Relaxed surfaces of Ni3Si (I-4)

Miller indices refer to the conventional cell with roughly a = 8.9 Å, c = 4.3 Å. A slab's termination, or an adsorbate's site, needn't be the most stable one. Unless it was free, the lattice is the bulk crystal's, which may come from another functional.

A (110) slab (24 Ni and 8 Si atoms), relaxed in RPBE:
32
Lattice="4.4736 0 0 2.2368 6.4267 0 0 0 25.4766" pbc="T T F"
Si 2.357 1.616 7.319
Ni 4.595 2.227 7.266
Ni 3.26 6.237 7.277
Ni 2.246 3.876 7.514
Si 4.489 4.423 7.72
Ni 5.624 6.301 8.364
Ni 3.348 2.547 9.328
Ni 1.046 1.186 9.404
Ni 3.278 5.179 9.65
Ni 5.566 3.839 9.751
Ni 3.422 0.185 10.748
Si 2.131 2.091 11.159
Si 4.547 4.824 11.588
Ni 4.361 2.498 11.699
Ni 2.324 4.267 11.999
Ni 1.09 0.264 12.104
Ni 5.563 6.163 13.373
Ni 2.324 2.159 13.478
Ni 4.361 3.929 13.778
Si 4.547 1.603 13.889
Si 2.131 4.336 14.318
Ni 3.422 6.242 14.728
Ni 1.093 2.587 15.725
Ni 3.278 1.247 15.826
Ni 3.348 3.879 16.149
Ni 5.519 5.241 16.072
Ni 1.15 0.126 17.113
Si 4.489 2.004 17.757
Ni 2.246 2.551 17.962
Ni 3.26 0.189 18.2
Ni 4.595 4.2 18.21
Si 2.357 4.811 18.158

A (110) slab with H added as an adsorbate (1 H, 48 Ni and 16 Si atoms), relaxed in RPBE with the first 44 atoms held:
65
Lattice="2.2368 6.4267 0 -8.9472 0 0 0 0 25.4766" pbc="T T F"
Ni -4.352 2.227 6.016
Ni 0.121 2.227 6.016
Ni -5.687 6.237 6.027
Ni -1.213 6.237 6.027
Si -6.59 1.616 6.069
Si -2.117 1.616 6.069
Ni -6.701 3.876 6.264
Ni -2.228 3.876 6.264
Si -4.459 4.423 6.47
Si 0.015 4.423 6.47
Ni -3.323 6.301 7.114
Ni 1.15 6.301 7.114
Ni -5.599 2.547 8.078
Ni -1.126 2.547 8.078
Ni -7.902 1.186 8.154
Ni -3.428 1.186 8.154
Ni -5.669 5.179 8.4
Ni -1.195 5.179 8.4
Ni -3.381 3.839 8.501
Ni 1.093 3.839 8.501
Ni -5.526 0.185 9.498
Ni -1.052 0.185 9.498
Si -6.816 2.091 9.909
Si -2.343 2.091 9.909
Si -4.4 4.824 10.338
Si 0.073 4.824 10.338
Ni -4.586 2.498 10.449
Ni -0.112 2.498 10.449
Ni -6.623 4.267 10.749
Ni -2.149 4.267 10.749
Ni -7.858 0.264 10.854
Ni -3.384 0.264 10.854
Ni -3.384 6.163 12.123
Ni 1.09 6.163 12.123
Ni -6.623 2.159 12.228
Ni -2.149 2.159 12.228
Ni -4.586 3.929 12.528
Ni -0.112 3.929 12.528
Si -4.4 1.603 12.639
Si 0.073 1.603 12.639
Si -6.816 4.336 13.068
Si -2.343 4.336 13.068
Ni -5.526 6.242 13.478
Ni -1.052 6.242 13.478
Ni -1.194 1.238 14.545
Ni -7.847 2.594 14.45
Ni -3.378 2.588 14.482
Ni -5.673 1.248 14.565
Ni -3.434 5.241 14.82
Ni 1.046 5.241 14.85
Ni -5.6 3.887 14.902
Ni -1.145 3.856 14.927
Ni -7.831 0.141 15.859
Ni -3.33 0.126 15.877
Si -0.007 2.057 16.441
Si -4.491 2.025 16.478
Ni -6.728 2.568 16.709
Ni -2.251 2.516 16.831
Ni -5.712 0.202 16.933
Si -6.611 4.83 16.917
Si -2.153 4.805 16.894
Ni -1.217 0.255 17.005
Ni -4.378 4.211 16.974
Ni 0.101 4.241 16.981
H -2.106 1.276 17.904

A (110) slab with H added as an adsorbate (1 H, 48 Ni and 16 Si atoms), relaxed in RPBE with the first 44 atoms held:
65
Lattice="2.2368 6.4267 0 -8.9472 0 0 0 0 25.4766" pbc="T T F"
Ni -4.352 2.227 6.016
Ni 0.121 2.227 6.016
Ni -5.687 6.237 6.027
Ni -1.213 6.237 6.027
Si -6.59 1.616 6.069
Si -2.117 1.616 6.069
Ni -6.701 3.876 6.264
Ni -2.228 3.876 6.264
Si -4.459 4.423 6.47
Si 0.015 4.423 6.47
Ni -3.323 6.301 7.114
Ni 1.15 6.301 7.114
Ni -5.599 2.547 8.078
Ni -1.126 2.547 8.078
Ni -7.902 1.186 8.154
Ni -3.428 1.186 8.154
Ni -5.669 5.179 8.4
Ni -1.195 5.179 8.4
Ni -3.381 3.839 8.501
Ni 1.093 3.839 8.501
Ni -5.526 0.185 9.498
Ni -1.052 0.185 9.498
Si -6.816 2.091 9.909
Si -2.343 2.091 9.909
Si -4.4 4.824 10.338
Si 0.073 4.824 10.338
Ni -4.586 2.498 10.449
Ni -0.112 2.498 10.449
Ni -6.623 4.267 10.749
Ni -2.149 4.267 10.749
Ni -7.858 0.264 10.854
Ni -3.384 0.264 10.854
Ni -3.384 6.163 12.123
Ni 1.09 6.163 12.123
Ni -6.623 2.159 12.228
Ni -2.149 2.159 12.228
Ni -4.586 3.929 12.528
Ni -0.112 3.929 12.528
Si -4.4 1.603 12.639
Si 0.073 1.603 12.639
Si -6.816 4.336 13.068
Si -2.343 4.336 13.068
Ni -5.526 6.242 13.478
Ni -1.052 6.242 13.478
Ni -1.192 1.245 14.543
Ni -7.846 2.594 14.453
Ni -3.379 2.59 14.464
Ni -5.679 1.241 14.553
Ni -3.428 5.241 14.824
Ni 1.047 5.242 14.833
Ni -5.599 3.888 14.905
Ni -1.136 3.868 14.921
Ni -7.821 0.152 15.852
Ni -3.316 0.167 15.935
Si -4.533 2.057 16.44
Si -0.01 2.073 16.45
Ni -6.744 2.578 16.725
Ni -2.274 2.52 16.775
Ni -5.719 0.212 16.933
Si -6.598 4.827 16.914
Si -2.157 4.81 16.885
Ni -1.159 0.241 16.964
Ni -4.374 4.22 16.983
Ni 0.096 4.252 16.984
H -2.53 0.965 17.453

A (110) slab with H added as an adsorbate (1 H, 48 Ni and 16 Si atoms), relaxed in RPBE with the first 44 atoms held:
65
Lattice="2.2368 6.4267 0 -8.9472 0 0 0 0 25.4766" pbc="T T F"
Ni -4.352 2.227 6.016
Ni 0.121 2.227 6.016
Ni -5.687 6.237 6.027
Ni -1.213 6.237 6.027
Si -6.59 1.616 6.069
Si -2.117 1.616 6.069
Ni -6.701 3.876 6.264
Ni -2.228 3.876 6.264
Si -4.459 4.423 6.47
Si 0.015 4.423 6.47
Ni -3.323 6.301 7.114
Ni 1.15 6.301 7.114
Ni -5.599 2.547 8.078
Ni -1.126 2.547 8.078
Ni -7.902 1.186 8.154
Ni -3.428 1.186 8.154
Ni -5.669 5.179 8.4
Ni -1.195 5.179 8.4
Ni -3.381 3.839 8.501
Ni 1.093 3.839 8.501
Ni -5.526 0.185 9.498
Ni -1.052 0.185 9.498
Si -6.816 2.091 9.909
Si -2.343 2.091 9.909
Si -4.4 4.824 10.338
Si 0.073 4.824 10.338
Ni -4.586 2.498 10.449
Ni -0.112 2.498 10.449
Ni -6.623 4.267 10.749
Ni -2.149 4.267 10.749
Ni -7.858 0.264 10.854
Ni -3.384 0.264 10.854
Ni -3.384 6.163 12.123
Ni 1.09 6.163 12.123
Ni -6.623 2.159 12.228
Ni -2.149 2.159 12.228
Ni -4.586 3.929 12.528
Ni -0.112 3.929 12.528
Si -4.4 1.603 12.639
Si 0.073 1.603 12.639
Si -6.816 4.336 13.068
Si -2.343 4.336 13.068
Ni -5.526 6.242 13.478
Ni -1.052 6.242 13.478
Ni -7.856 2.617 14.465
Ni -3.401 2.6 14.466
Ni -5.683 1.242 14.569
Ni -1.208 1.281 14.571
Ni -3.437 5.231 14.84
Ni 1.047 5.271 14.805
Ni -5.594 3.919 14.933
Ni -1.126 3.908 14.911
Ni -7.836 0.219 15.808
Ni -3.344 0.14 15.865
Si -4.497 2.021 16.478
Si -0.022 2.073 16.499
Ni -6.736 2.581 16.698
Ni -2.271 2.575 16.703
Ni -1.21 0.226 16.924
Si -2.126 4.831 16.915
Ni -5.733 0.203 16.952
Ni 0.143 4.265 16.967
Si -6.538 4.868 16.956
Ni -4.347 4.199 17.124
H -5.3 4.88 18.197

A (110) slab with OH added as an adsorbate (1 H, 48 Ni, 1 O and 16 Si atoms), relaxed in RPBE with the first 44 atoms held:
66
Lattice="2.2368 6.4267 0 -8.9472 0 0 0 0 25.4766" pbc="T T F"
Ni -4.352 2.227 6.016
Ni 0.121 2.227 6.016
Ni -5.687 6.237 6.027
Ni -1.213 6.237 6.027
Si -6.59 1.616 6.069
Si -2.117 1.616 6.069
Ni -6.701 3.876 6.264
Ni -2.228 3.876 6.264
Si -4.459 4.423 6.47
Si 0.015 4.423 6.47
Ni -3.323 6.301 7.114
Ni 1.15 6.301 7.114
Ni -5.599 2.547 8.078
Ni -1.126 2.547 8.078
Ni -7.902 1.186 8.154
Ni -3.428 1.186 8.154
Ni -5.669 5.179 8.4
Ni -1.195 5.179 8.4
Ni -3.381 3.839 8.501
Ni 1.093 3.839 8.501
Ni -5.526 0.185 9.498
Ni -1.052 0.185 9.498
Si -6.816 2.091 9.909
Si -2.343 2.091 9.909
Si -4.4 4.824 10.338
Si 0.073 4.824 10.338
Ni -4.586 2.498 10.449
Ni -0.112 2.498 10.449
Ni -6.623 4.267 10.749
Ni -2.149 4.267 10.749
Ni -7.858 0.264 10.854
Ni -3.384 0.264 10.854
Ni -3.384 6.163 12.123
Ni 1.09 6.163 12.123
Ni -6.623 2.159 12.228
Ni -2.149 2.159 12.228
Ni -4.586 3.929 12.528
Ni -0.112 3.929 12.528
Si -4.4 1.603 12.639
Si 0.073 1.603 12.639
Si -6.816 4.336 13.068
Si -2.343 4.336 13.068
Ni -5.526 6.242 13.478
Ni -1.052 6.242 13.478
Ni -7.856 2.571 14.494
Ni -3.389 2.558 14.488
Ni -5.684 1.206 14.573
Ni -1.172 1.199 14.577
Ni -3.453 5.206 14.804
Ni 0.981 5.2 14.77
Ni -5.618 3.837 14.882
Ni -1.144 3.802 14.87
Ni -3.335 0.049 15.854
Ni -5.62 6.251 15.934
Si -4.441 1.919 16.515
Si 0.115 1.853 16.527
Ni -2.169 2.442 16.695
Ni -6.641 2.582 16.719
Ni -5.702 0.111 16.927
Ni -1.204 0.063 16.875
Ni -4.322 4.117 16.885
Ni 0.207 4.105 16.87
Si -2.084 4.715 16.878
Si -6.522 4.765 17.532
O -6.322 5.001 19.198
H -6.435 4.203 19.741

A (110) slab with OH added as an adsorbate (1 H, 48 Ni, 1 O and 16 Si atoms), relaxed in RPBE with the first 44 atoms held:
66
Lattice="2.2368 6.4267 0 -8.9472 0 0 0 0 25.4766" pbc="T T F"
Ni -4.352 2.227 6.016
Ni 0.121 2.227 6.016
Ni -5.687 6.237 6.027
Ni -1.213 6.237 6.027
Si -6.59 1.616 6.069
Si -2.117 1.616 6.069
Ni -6.701 3.876 6.264
Ni -2.228 3.876 6.264
Si -4.459 4.423 6.47
Si 0.015 4.423 6.47
Ni -3.323 6.301 7.114
Ni 1.15 6.301 7.114
Ni -5.599 2.547 8.078
Ni -1.126 2.547 8.078
Ni -7.902 1.186 8.154
Ni -3.428 1.186 8.154
Ni -5.669 5.179 8.4
Ni -1.195 5.179 8.4
Ni -3.381 3.839 8.501
Ni 1.093 3.839 8.501
Ni -5.526 0.185 9.498
Ni -1.052 0.185 9.498
Si -6.816 2.091 9.909
Si -2.343 2.091 9.909
Si -4.4 4.824 10.338
Si 0.073 4.824 10.338
Ni -4.586 2.498 10.449
Ni -0.112 2.498 10.449
Ni -6.623 4.267 10.749
Ni -2.149 4.267 10.749
Ni -7.858 0.264 10.854
Ni -3.384 0.264 10.854
Ni -3.384 6.163 12.123
Ni 1.09 6.163 12.123
Ni -6.623 2.159 12.228
Ni -2.149 2.159 12.228
Ni -4.586 3.929 12.528
Ni -0.112 3.929 12.528
Si -4.4 1.603 12.639
Si 0.073 1.603 12.639
Si -6.816 4.336 13.068
Si -2.343 4.336 13.068
Ni -5.526 6.242 13.478
Ni -1.052 6.242 13.478
Ni -7.84 2.602 14.43
Ni -1.192 1.222 14.546
Ni -3.36 2.572 14.49
Ni -5.678 1.249 14.55
Ni -3.446 5.241 14.815
Ni -5.596 3.892 14.903
Ni 1.045 5.247 14.867
Ni -1.169 3.847 14.96
Ni -3.336 0.129 15.846
Ni -7.867 0.183 15.859
Si -4.503 2.055 16.44
Si -0.036 2.117 16.382
Ni -6.75 2.591 16.703
Ni -5.723 0.233 16.912
Si -2.175 4.837 16.888
Si -6.631 4.859 16.902
Ni -2.277 2.565 16.985
Ni -4.407 4.243 16.987
Ni 0.083 4.28 17.008
Ni -1.218 0.288 17.122
O -2.087 1.297 18.505
H -2.943 0.885 18.719

A (110) slab (48 Ni and 16 Si atoms), relaxed in RPBE with the first 44 atoms held:
64
Lattice="2.2368 6.4267 0 -8.9472 0 0 0 0 25.4766" pbc="T T F"
Ni -4.352 2.227 6.016
Ni 0.121 2.227 6.016
Ni -5.687 6.237 6.027
Ni -1.213 6.237 6.027
Si -6.59 1.616 6.069
Si -2.117 1.616 6.069
Ni -6.701 3.876 6.264
Ni -2.228 3.876 6.264
Si -4.459 4.423 6.47
Si 0.015 4.423 6.47
Ni -3.323 6.301 7.114
Ni 1.15 6.301 7.114
Ni -5.599 2.547 8.078
Ni -1.126 2.547 8.078
Ni -7.902 1.186 8.154
Ni -3.428 1.186 8.154
Ni -5.669 5.179 8.4
Ni -1.195 5.179 8.4
Ni -3.381 3.839 8.501
Ni 1.093 3.839 8.501
Ni -5.526 0.185 9.498
Ni -1.052 0.185 9.498
Si -6.816 2.091 9.909
Si -2.343 2.091 9.909
Si -4.4 4.824 10.338
Si 0.073 4.824 10.338
Ni -4.586 2.498 10.449
Ni -0.112 2.498 10.449
Ni -6.623 4.267 10.749
Ni -2.149 4.267 10.749
Ni -7.858 0.264 10.854
Ni -3.384 0.264 10.854
Ni -3.384 6.163 12.123
Ni 1.09 6.163 12.123
Ni -6.623 2.159 12.228
Ni -2.149 2.159 12.228
Ni -4.586 3.929 12.528
Ni -0.112 3.929 12.528
Si -4.4 1.603 12.639
Si 0.073 1.603 12.639
Si -6.816 4.336 13.068
Si -2.343 4.336 13.068
Ni -5.526 6.242 13.478
Ni -1.052 6.242 13.478
Ni -7.854 2.582 14.476
Ni -3.379 2.581 14.475
Ni -5.67 1.241 14.573
Ni -1.195 1.241 14.574
Ni -3.43 5.233 14.824
Ni 1.043 5.233 14.826
Ni -5.602 3.873 14.9
Ni -1.127 3.874 14.899
Ni -7.798 0.115 15.865
Ni -3.323 0.116 15.865
Si -4.459 1.998 16.502
Si 0.014 1.997 16.503
Ni -6.703 2.541 16.715
Ni -2.228 2.542 16.714
Ni -5.688 0.183 16.949
Si -6.595 4.802 16.908
Si -2.12 4.802 16.908
Ni -1.215 0.183 16.95
Ni -4.356 4.193 16.965
Ni 0.117 4.192 16.966
